Relaxed structures from a DFT study of these cases:
- an In vacancy near the interface of amorphous HfO2 on amorphous In3GaZn2O8
- an In vacancy with added H near the interface of amorphous HfO2 on amorphous In3GaZn2O8

They can include metastable forms and reference structures, such as a clean host or a free molecule. Learned potentials proposed many of the starting structures, and made any amorphous part.

A periodic cell (Ga10Hf40In29O160Zn20, charge -1), relaxed in r2SCAN:
259
Lattice="11 0 0 0 11 0 0 0 26.6804" pbc="T T T"
In 1.717 9.247 0.245
O 4.346 5.736 0.323
O 5.05 0.012 0.519
Ga 0.834 4.069 0.742
O 3.462 8.26 0.732
In 9.631 1.819 0.95
O 10.505 5.387 0.909
Zn 5.032 1.879 1.081
O 0.388 7.79 1.13
O 6.993 5.288 1.415
Zn 6.891 7.375 1.405
O 7.403 9.634 1.464
O 8.839 7.328 1.588
In 9.594 9.388 1.774
O 0.574 2.604 1.918
O 0.687 10.228 1.884
In 1.888 0.961 1.964
O 1.935 5.05 1.968
In 4.855 9.507 1.96
In 3.642 6.502 2.097
Zn 7.189 0.408 2.213
In 8.87 5.243 2.319
O 3.563 2.165 2.439
Zn 5.908 4.115 2.447
Ga 0.714 6.441 2.396
O 9.21 0.405 2.481
O 6.426 2.275 2.467
O 9.14 3.188 2.789
O 5.375 7.604 2.753
O 3.12 10.42 2.929
Zn 3.001 3.804 3.31
O 2.093 7.33 3.288
O 4.583 5.014 3.456
O 5.786 10.71 3.54
O 10.489 5.896 3.656
In 1.507 9.245 3.653
Zn 4.228 0.838 3.862
Zn 7.735 2.345 3.924
O 10.23 9.078 3.852
In 10.966 3.397 4.018
O 7.862 5.627 4.205
O 0.667 1.304 4.287
In 9.944 0.107 4.517
In 9.209 7.37 4.632
In 5.72 6.588 4.662
O 1.816 4.011 4.782
O 7.251 8.075 4.928
O 8.005 0.653 4.964
In 6.632 9.944 5.356
O 3.526 1.447 5.507
O 6.997 3.023 5.612
O 3.792 6.944 5.641
O 9.746 3.694 5.688
O 1.823 9.401 5.686
Ga 8.037 4.599 5.772
In 1.521 1.128 6.242
In 2.521 5.333 6.241
O 6.207 5.338 6.256
O 4.705 9.767 6.27
O 10.606 0.043 6.525
O 9.968 7.912 6.484
Ga 3.318 8.532 6.457
Zn 5.276 3.439 6.589
Ga 4.229 0.442 6.926
In 7.594 1.441 6.967
Zn 0.356 9.187 6.989
O 7.367 10.405 7.276
O 3.775 4.209 7.421
O 8.63 5.367 7.44
O 5.532 1.601 7.474
O 0.933 5.55 7.515
In 10.511 3.977 7.733
O 2.686 0.271 7.866
O 0.789 2.257 7.903
Ga 9.207 7.07 7.877
Zn 6.603 5.58 8.065
O 2.725 8.149 8.132
O 8.975 2.354 8.15
O 7.557 7.913 8.417
In 10.272 0.584 8.589
O 0.446 9.789 8.839
Zn 1.562 6.744 9.038
O 6.199 4.035 9.113
In 6.967 9.846 9.249
O 6.792 6.993 9.293
O 10.338 7.026 9.293
Zn 2.02 1.89 9.375
Zn 5.359 1.251 9.519
In 4.149 4.344 9.517
In 2.599 9.704 9.588
O 4.811 10.312 9.722
O 7.224 1.126 9.834
O 9.956 4.257 9.81
O 9.05 10.068 9.796
O 3.901 2.349 9.858
In 7.972 3.314 9.911
O 2.791 5.696 10.124
Ga 10.519 8.821 10.281
O 10.447 1.273 10.523
O 1.327 8.069 10.605
O 2.247 0.442 10.697
Ga 9.773 5.932 10.804
O 1.669 3.042 11.141
O 6.599 9.164 11.241
In 8.616 0.563 11.344
O 8.019 5.292 11.302
O 9.217 7.716 11.392
In 7.113 7.174 11.505
In 10.659 3.089 11.662
Ga 5.013 10.028 11.714
Zn 0.788 0.384 11.902
In 3.521 1.912 11.937
O 8.526 2.681 11.856
In 2.131 4.94 11.966
O 4.076 4.036 12.06
O 10.935 5.287 12.13
O 10.9 9.684 12.086
O 3.328 9.414 12.178
O 5.369 0.843 12.299
O 5.396 6.744 12.607
In 1.568 8.308 12.699
Zn 8.111 4.231 12.99
O 8.169 10.686 13.122
O 10.805 1.513 13.164
Ga 5.009 5.076 13.217
In 9.302 8.837 13.212
O 2.255 6.43 13.482
O 2.576 1.021 13.571
O 6.415 4.045 13.787
O 5.355 9.804 13.805
O 1.237 3.891 13.893
O 7.766 7.622 13.921
O 10.812 7.564 13.914
Zn 5.866 7.955 14.085
Zn 3.357 10.276 14.145
Hf 6.384 0.422 14.234
O 9.314 4.664 14.409
Hf 0.165 5.649 14.372
Zn 9.783 0.732 14.697
Hf 1.197 2.063 14.684
O 2.242 8.702 14.816
O 4.354 5.272 14.979
O 5.213 1.935 15.115
O 8.088 0.469 15.429
Hf 3.14 6.926 15.415
O 0.465 10.926 15.378
Zn 8.356 6.701 15.495
O 10.437 2.432 15.687
Hf 5.836 3.897 15.755
O 4.911 7.922 15.751
O 1.57 5.781 15.993
O 2.466 2.392 16.235
O 3.147 10.736 16.217
O 5.895 10.799 16.244
O 6.998 5.467 16.341
O 10.077 5.998 16.262
O 7.522 2.837 16.392
Hf 9.301 3.912 16.405
Hf 1.417 9.739 16.595
Hf 4.34 1.208 16.835
O 7.676 7.972 16.987
Hf 5.835 8.958 17.213
Hf 7.789 0.945 17.335
O 4.674 3.428 17.347
O 2.553 7.779 17.387
O 10.841 8.309 17.382
O 0.13 4.105 17.632
Hf 0.654 6.435 17.707
O 9.484 10.693 17.659
Hf 2.019 3.329 17.915
O 8.645 4.66 18.214
O 5.949 1.292 18.341
O 9.245 2.068 18.295
Hf 7.096 6.029 18.312
Hf 9.065 8.816 18.305
O 5.35 7.412 18.465
O 4.486 9.91 18.548
O 1.327 10.674 18.462
O 7.241 10.02 18.553
O 3.371 1.901 18.679
O 2.198 5.16 18.788
O 0.905 2.134 19.137
Hf 10.508 0.552 19.218
O 6.005 4.827 19.328
Hf 3.586 8.135 19.319
Hf 5.24 3.016 19.423
Hf 10.044 3.662 19.439
O 10.679 5.863 19.533
O 8.361 7.194 19.466
O 1.458 7.7 19.762
O 10.021 9.48 19.994
Hf 5.93 10.72 20.05
Hf 2.519 0.648 20.057
O 6.82 2.451 20.517
O 4.524 1.043 20.734
O 9.839 1.918 20.726
O 8.717 4.498 20.749
Hf 1.521 5.765 20.663
O 3.622 6.613 20.679
O 2.74 9.675 20.726
O 0.665 0.166 21.002
O 5.147 9.08 20.965
O 4.285 3.703 21.132
O 0.482 3.982 21.062
Hf 9.289 6.35 21.125
Hf 0.709 9.066 21.185
O 7.374 10.718 21.398
O 2.311 1.914 21.7
O 0.084 6.97 21.915
Hf 7.481 3.485 21.999
Hf 0.337 2.13 22.065
O 8.021 7.616 22.084
Hf 4.395 5.494 22.203
O 6.406 5.21 22.38
Hf 4.146 2.145 22.631
O 2.262 5.629 22.555
Hf 3.915 9.131 22.568
Hf 8.204 9.532 22.65
O 1.959 8.557 22.826
O 10.215 9.403 22.796
O 4.189 0.027 23.118
O 8.845 5.368 23.101
O 6.182 2.361 23.27
O 8.881 2.607 23.291
O 4.798 7.366 23.295
O 4.031 4.05 23.618
O 0.612 0.656 23.726
O 0.429 3.233 23.815
Hf 7.25 6.592 23.796
Hf 1.339 6.867 23.819
O 7.267 8.653 24.258
O 8.607 10.915 24.261
Hf 9.723 4.19 24.533
O 3.204 1.833 24.55
Hf 7.517 1.706 24.683
Hf 10.502 10.244 24.68
O 6.127 0.184 24.927
O 10.921 5.9 24.908
O 3.724 9.199 24.872
O 5.751 5.78 24.993
O 2.788 6.298 25.065
O 0.572 8.495 25.24
Hf 4.12 0.118 25.251
Hf 1.172 1.888 25.262
O 8.055 3.501 25.515
O 8.384 6.287 25.504
Hf 3.856 4.31 25.584
Hf 4.475 7.375 25.576
Hf 7.276 9.877 26.059
O 10.836 0.563 26.197
O 10.602 3.119 26.203
O 9.284 9.144 26.218
O 5.286 3.135 26.341
O 2.173 3.495 26.286
Zn 6.751 4.677 26.291
Hf 10.022 7.104 26.349
O 2.379 0.313 26.509
O 6.03 8.283 26.548
O 7.923 0.948 26.654

A periodic cell (Ga10Hf40In29O160Zn20, charge -1), relaxed in r2SCAN:
259
Lattice="11 0 0 0 11 0 0 0 26.6804" pbc="T T T"
O 4.336 5.741 0.325
In 1.704 9.249 0.254
O 5.033 0.024 0.519
Ga 0.828 4.079 0.747
O 3.455 8.264 0.721
O 10.493 5.39 0.923
In 9.62 1.832 0.961
Zn 5.025 1.888 1.086
O 0.38 7.792 1.128
O 6.995 5.296 1.42
Zn 6.882 7.383 1.408
O 7.395 9.646 1.461
O 8.829 7.334 1.577
In 9.578 9.388 1.789
O 0.558 2.611 1.919
O 0.664 10.23 1.886
In 1.867 0.963 1.97
O 1.923 5.055 1.982
In 4.84 9.509 1.951
In 3.635 6.507 2.102
Zn 7.183 0.43 2.207
In 8.864 5.256 2.348
O 3.545 2.171 2.426
Zn 5.904 4.124 2.442
Ga 0.705 6.452 2.405
O 9.193 0.409 2.49
O 6.41 2.284 2.499
O 5.368 7.611 2.748
O 9.121 3.193 2.809
O 3.1 10.419 2.922
Zn 3.005 3.804 3.322
O 2.088 7.351 3.278
O 4.582 5.021 3.455
O 5.77 10.722 3.515
O 10.477 5.934 3.672
In 1.486 9.257 3.664
Zn 4.215 0.849 3.841
O 10.212 9.085 3.878
Zn 7.697 2.39 3.985
In 10.971 3.395 4.019
O 7.856 5.624 4.237
O 0.651 1.293 4.276
In 9.91 0.126 4.522
In 5.726 6.578 4.664
In 9.2 7.376 4.688
O 1.827 3.992 4.798
O 7.237 8.085 4.912
O 7.969 0.67 4.996
In 6.602 9.95 5.316
O 3.479 1.42 5.477
O 3.796 6.944 5.62
O 7.014 3.064 5.707
O 9.766 3.71 5.681
O 1.787 9.372 5.704
Ga 8.056 4.625 5.831
In 1.507 1.133 6.238
O 4.683 9.775 6.244
In 2.574 5.304 6.261
O 6.25 5.446 6.338
Ga 3.307 8.522 6.441
O 10.592 0.062 6.522
O 9.829 7.992 6.566
Zn 5.398 3.577 6.843
Ga 4.221 0.464 6.889
In 7.577 1.404 7.026
Zn 0.3 9.191 6.982
O 7.327 10.335 7.261
O 0.936 5.598 7.441
O 5.519 1.606 7.48
O 3.805 4.287 7.543
O 8.7 5.381 7.461
In 10.555 4.013 7.703
O 2.7 0.287 7.867
O 0.811 2.269 7.91
Ga 9.142 7.112 7.983
O 9.005 2.37 8.118
Zn 6.677 5.92 8.12
O 2.784 8.131 8.138
In 10.295 0.615 8.581
O 0.453 9.809 8.827
O 7.464 7.519 8.857
O 6.258 4.267 9.023
Zn 1.569 6.748 9.006
In 6.956 9.675 9.172
O 10.413 7.032 9.283
Zn 2.092 1.957 9.359
Zn 5.335 1.203 9.51
In 2.608 9.713 9.545
O 7.219 1.212 9.74
In 4.241 4.48 9.671
O 9.015 10.028 9.736
O 4.837 10.265 9.714
In 7.983 3.37 9.838
O 10.021 4.24 9.793
O 3.966 2.423 9.87
O 2.598 5.564 10.116
Ga 10.562 8.844 10.274
O 10.395 1.219 10.537
O 1.377 8.113 10.594
O 2.274 0.444 10.67
Ga 9.869 5.917 10.774
O 5.249 6.546 11.121
O 1.643 2.967 11.18
O 8.082 5.316 11.21
In 7.234 7.21 11.205
In 8.51 0.554 11.267
O 6.651 9.187 11.25
O 9.303 7.716 11.37
In 10.622 3.048 11.637
Ga 5.028 10.019 11.702
O 8.487 2.703 11.81
Zn 0.786 0.391 11.863
In 3.521 1.867 11.915
In 2.075 4.884 11.999
O 4.028 3.987 12.074
O 10.918 9.685 12.085
O 10.914 5.255 12.162
O 3.357 9.427 12.228
O 5.404 0.836 12.263
O 5.098 6.697 12.614
In 1.58 8.312 12.692
Zn 8.119 4.279 12.937
O 8.188 10.701 13.094
O 10.826 1.514 13.16
In 9.288 8.833 13.18
Ga 4.932 4.968 13.265
O 2.213 6.423 13.496
O 2.606 1.027 13.586
O 6.433 4.088 13.776
O 7.747 7.528 13.801
O 5.396 9.817 13.789
O 1.246 3.901 13.925
O 10.785 7.576 13.926
Zn 5.93 7.999 14.024
Zn 3.369 10.274 14.149
Hf 6.408 0.438 14.224
O 9.286 4.688 14.406
Hf 0.16 5.663 14.383
Zn 9.793 0.735 14.667
Hf 1.21 2.061 14.679
O 2.235 8.7 14.818
O 4.344 5.254 15.005
O 5.226 1.942 15.097
O 8.108 0.446 15.416
Zn 8.345 6.67 15.439
Hf 3.134 6.934 15.415
O 0.477 10.94 15.382
O 10.438 2.436 15.675
O 4.94 7.911 15.676
Hf 5.864 3.884 15.766
O 1.571 5.784 16.001
O 2.479 2.39 16.238
O 3.163 10.729 16.212
O 5.906 10.805 16.228
O 7.008 5.46 16.337
O 10.076 5.995 16.266
O 7.536 2.818 16.375
Hf 9.307 3.91 16.397
Hf 1.419 9.744 16.591
Hf 4.348 1.209 16.827
O 7.689 7.976 16.933
Hf 5.838 8.945 17.176
Hf 7.8 0.925 17.326
O 4.71 3.415 17.345
O 2.579 7.778 17.378
O 10.857 8.308 17.372
O 0.126 4.095 17.632
Hf 0.658 6.433 17.71
O 9.493 10.684 17.651
Hf 2.011 3.32 17.916
O 8.639 4.641 18.21
O 5.961 1.28 18.338
O 9.243 2.051 18.299
Hf 7.098 6.02 18.307
Hf 9.069 8.805 18.28
O 5.36 7.403 18.429
O 4.499 9.896 18.526
O 7.242 10 18.525
O 1.331 10.674 18.458
O 3.378 1.899 18.674
O 2.198 5.149 18.785
O 0.906 2.125 19.138
Hf 10.508 0.542 19.22
O 6.007 4.825 19.327
Hf 3.598 8.129 19.316
Hf 5.25 3.007 19.426
Hf 10.037 3.653 19.439
O 8.361 7.192 19.447
O 10.677 5.859 19.529
O 1.466 7.692 19.749
O 10.027 9.468 19.976
Hf 5.926 10.701 20.028
Hf 2.521 0.648 20.053
O 6.83 2.455 20.517
O 4.531 1.032 20.726
O 9.841 1.912 20.728
O 8.717 4.5 20.746
Hf 1.521 5.76 20.66
O 3.628 6.598 20.666
O 2.74 9.672 20.715
O 5.137 9.062 20.944
O 0.666 0.16 21.001
O 4.292 3.696 21.133
O 0.483 3.978 21.057
Hf 9.288 6.352 21.119
Hf 0.71 9.061 21.177
O 7.373 10.699 21.373
O 2.314 1.911 21.697
O 0.084 6.971 21.906
Hf 7.482 3.489 22.003
Hf 0.339 2.127 22.067
O 8.02 7.618 22.075
Hf 4.393 5.491 22.203
O 6.404 5.211 22.38
Hf 4.147 2.141 22.632
O 2.26 5.633 22.551
Hf 3.914 9.13 22.564
Hf 8.204 9.533 22.645
O 1.96 8.556 22.817
O 10.214 9.407 22.79
O 4.19 0.026 23.114
O 8.845 5.371 23.094
O 6.182 2.361 23.268
O 8.879 2.61 23.293
O 4.798 7.365 23.286
O 4.029 4.048 23.619
O 0.611 0.659 23.726
O 0.426 3.236 23.814
Hf 7.247 6.594 23.792
Hf 1.335 6.87 23.82
O 7.266 8.654 24.252
O 8.601 10.918 24.258
Hf 9.72 4.195 24.534
O 3.202 1.833 24.551
Hf 7.513 1.709 24.686
Hf 10.498 10.248 24.68
O 6.122 0.187 24.93
O 10.919 5.902 24.912
O 3.725 9.198 24.862
O 5.748 5.785 24.994
O 2.786 6.299 25.058
O 0.57 8.5 25.236
Hf 4.112 0.117 25.253
Hf 1.165 1.892 25.266
O 8.049 3.506 25.511
O 8.38 6.284 25.498
Hf 3.853 4.312 25.586
Hf 4.47 7.378 25.576
Hf 7.276 9.879 26.058
O 10.822 0.572 26.194
O 10.596 3.127 26.204
O 9.28 9.147 26.216
O 5.287 3.145 26.35
O 2.168 3.501 26.29
Zn 6.755 4.69 26.295
Hf 10.012 7.107 26.354
O 2.365 0.31 26.505
O 6.026 8.289 26.543
O 7.915 0.958 26.659

A periodic cell (Ga10Hf40In29O160Zn20, net moment 1 μB), relaxed in r2SCAN:
259
Lattice="11 0 0 0 11 0 0 0 26.6804" pbc="T T T"
O 4.341 5.749 0.332
In 1.713 9.251 0.255
O 5.044 0.026 0.518
Ga 0.83 4.084 0.749
O 3.463 8.269 0.729
O 10.5 5.398 0.924
In 9.62 1.834 0.96
Zn 5.046 1.886 1.092
O 0.39 7.795 1.134
O 6.998 5.301 1.428
Zn 6.89 7.384 1.413
O 7.392 9.662 1.478
O 8.836 7.345 1.592
In 9.588 9.401 1.789
In 1.885 0.963 1.945
O 0.575 2.612 1.924
O 0.676 10.235 1.885
O 1.932 5.061 1.983
In 4.857 9.515 1.953
In 3.642 6.518 2.11
Zn 7.193 0.43 2.256
In 8.871 5.261 2.346
O 3.559 2.167 2.439
Zn 5.908 4.123 2.447
Ga 0.715 6.458 2.41
O 9.204 0.415 2.494
O 6.419 2.283 2.509
O 9.13 3.199 2.79
O 5.377 7.616 2.759
O 3.11 10.42 2.918
Zn 3.008 3.813 3.3
O 2.095 7.353 3.3
O 4.59 5.026 3.466
O 5.762 10.721 3.549
O 10.488 5.928 3.672
In 1.499 9.268 3.668
Zn 4.203 0.849 3.855
O 10.233 9.097 3.878
Zn 7.723 2.414 3.981
In 10.978 3.383 4.002
O 7.867 5.626 4.245
O 0.647 1.288 4.295
In 9.915 0.123 4.534
In 5.757 6.58 4.655
In 9.218 7.385 4.662
O 1.835 3.977 4.791
O 7.26 8.098 4.915
O 7.982 0.687 4.985
In 6.603 9.954 5.333
O 3.467 1.344 5.519
O 3.817 6.926 5.64
O 7.02 3.085 5.696
O 9.776 3.681 5.664
O 1.818 9.392 5.718
Ga 8.067 4.638 5.852
In 1.505 1.125 6.244
In 2.58 5.295 6.223
O 4.701 9.73 6.345
O 6.28 5.484 6.358
Ga 3.305 8.492 6.448
O 10.622 0.027 6.548
O 9.907 7.94 6.54
Zn 5.426 3.576 6.84
Ga 4.221 0.426 6.946
In 7.59 1.432 7.006
Zn 0.334 9.165 7.004
O 7.375 10.366 7.242
O 0.956 5.585 7.45
O 5.524 1.597 7.46
O 3.777 4.232 7.499
O 8.753 5.319 7.468
In 10.552 3.987 7.69
O 0.837 2.264 7.93
Ga 9.119 7.067 7.911
O 2.698 0.315 7.968
O 9.055 2.34 8.103
O 2.688 8.086 8.133
Zn 6.422 6.008 8.155
In 10.298 0.595 8.58
O 7.503 7.563 8.697
O 6.287 4.088 8.821
O 0.477 9.773 8.893
Zn 1.428 6.707 9.008
In 6.965 9.63 9.112
Zn 2.147 1.958 9.342
O 10.373 7.034 9.268
Zn 5.379 1.266 9.48
In 2.655 9.676 9.514
In 4.18 4.495 9.585
O 4.881 10.335 9.621
O 7.252 1.273 9.725
O 5.373 6.251 9.731
O 8.998 10.057 9.724
In 8.012 3.386 9.797
O 10.029 4.251 9.803
O 3.972 2.436 9.906
O 2.417 5.492 10.088
Ga 10.431 8.806 10.227
O 10.442 1.201 10.54
O 1.304 7.944 10.611
O 2.371 0.369 10.831
Ga 9.762 5.924 10.79
In 6.884 7.056 11.098
O 1.677 2.894 11.178
O 7.975 5.274 11.161
O 6.572 9.098 11.155
In 8.501 0.596 11.256
O 9.117 7.683 11.317
In 10.631 3.05 11.637
Ga 5.059 10.082 11.623
O 3.263 9.453 11.733
O 8.52 2.712 11.796
Zn 0.756 0.372 11.872
In 3.612 1.979 11.994
O 4.051 4.13 12.036
In 2.047 4.868 12.031
O 10.928 9.613 11.988
O 10.872 5.253 12.148
O 5.443 0.875 12.22
O 5.44 6.805 12.617
In 1.532 8.296 12.717
Zn 8.085 4.252 12.935
O 8.119 10.678 13.032
In 9.219 8.795 13.11
O 10.817 1.475 13.163
Ga 4.996 5.159 13.215
O 2.268 6.442 13.451
O 2.638 1.029 13.587
O 6.387 4.08 13.738
O 5.209 9.831 13.663
O 1.224 3.886 13.882
O 10.78 7.558 13.858
Zn 5.899 8.025 14.045
O 7.778 7.791 14.126
Hf 6.376 0.4 14.215
Zn 3.375 10.366 14.325
O 9.28 4.658 14.389
Hf 0.116 5.655 14.371
Zn 9.789 0.713 14.709
Hf 1.196 2.043 14.689
O 2.288 8.754 14.701
O 4.343 5.297 14.976
O 5.23 1.927 15.063
O 8.08 0.433 15.397
Hf 3.137 6.953 15.389
O 0.491 10.935 15.373
Zn 8.359 6.74 15.561
O 10.436 2.431 15.667
Hf 5.85 3.911 15.723
O 4.899 7.965 15.708
O 1.549 5.815 15.957
O 2.472 2.415 16.22
O 10.067 5.995 16.248
O 5.848 10.76 16.166
O 7.524 2.822 16.346
O 6.995 5.46 16.341
O 3.115 10.754 16.289
Hf 9.284 3.912 16.393
Hf 1.384 9.741 16.658
Hf 4.354 1.237 16.826
O 7.646 7.943 17.061
Hf 5.817 8.944 17.21
Hf 7.8 0.944 17.318
O 4.708 3.409 17.312
O 2.509 7.832 17.323
O 10.81 8.311 17.384
O 0.121 4.109 17.612
Hf 0.652 6.444 17.698
O 9.488 10.697 17.653
Hf 2.002 3.336 17.909
O 8.636 4.663 18.198
O 5.95 1.288 18.303
O 9.231 2.076 18.279
Hf 7.091 6.031 18.322
Hf 9.044 8.824 18.332
O 5.309 7.395 18.439
O 4.494 9.909 18.535
O 7.234 10.045 18.526
O 1.299 10.677 18.47
O 3.367 1.914 18.666
O 2.192 5.172 18.762
O 0.894 2.138 19.126
Hf 10.486 0.566 19.232
O 5.987 4.829 19.328
Hf 5.241 3.017 19.421
Hf 10.037 3.679 19.434
Hf 3.596 8.151 19.354
O 10.676 5.872 19.52
O 8.35 7.194 19.488
O 1.471 7.715 19.746
O 10.009 9.495 20.003
Hf 5.912 10.718 20.038
Hf 2.507 0.677 20.067
O 6.82 2.442 20.501
O 4.516 1.047 20.719
O 9.825 1.94 20.72
O 8.704 4.509 20.733
Hf 1.521 5.777 20.659
O 3.618 6.605 20.676
O 2.723 9.705 20.729
O 5.106 9.061 20.927
O 0.648 0.186 21.004
O 0.477 3.994 21.049
O 4.292 3.703 21.134
Hf 9.289 6.354 21.14
Hf 0.705 9.079 21.192
O 7.344 10.685 21.392
O 2.302 1.932 21.702
O 0.093 6.983 21.899
Hf 7.48 3.483 21.991
Hf 0.321 2.145 22.075
O 8.024 7.622 22.093
Hf 4.396 5.498 22.213
O 6.409 5.209 22.385
Hf 4.144 2.155 22.639
O 2.257 5.635 22.552
Hf 3.909 9.139 22.58
Hf 8.205 9.536 22.663
O 1.961 8.565 22.824
O 10.219 9.411 22.799
O 4.191 0.037 23.112
O 8.853 5.377 23.092
O 6.182 2.362 23.258
O 8.885 2.618 23.283
O 4.801 7.373 23.286
O 4.033 4.057 23.625
O 0.605 0.673 23.726
O 0.427 3.251 23.817
Hf 7.253 6.595 23.802
Hf 1.341 6.872 23.827
O 7.27 8.657 24.268
O 8.608 10.925 24.261
Hf 9.719 4.208 24.541
O 3.204 1.842 24.552
Hf 7.518 1.712 24.681
Hf 10.502 10.256 24.689
O 6.126 0.193 24.927
O 10.925 5.91 24.916
O 3.733 9.207 24.863
O 5.752 5.793 25.001
O 2.794 6.308 25.062
O 0.572 8.506 25.243
Hf 4.119 0.127 25.254
Hf 1.166 1.903 25.265
O 8.045 3.511 25.504
O 8.392 6.278 25.502
Hf 3.856 4.321 25.595
Hf 4.479 7.386 25.585
Hf 7.276 9.894 26.072
O 10.833 0.58 26.2
O 10.597 3.134 26.208
O 9.281 9.156 26.227
O 2.171 3.507 26.294
Zn 6.756 4.69 26.302
O 5.286 3.153 26.36
Hf 10.021 7.114 26.36
O 2.374 0.315 26.504
O 6.03 8.297 26.558
O 7.922 0.965 26.651
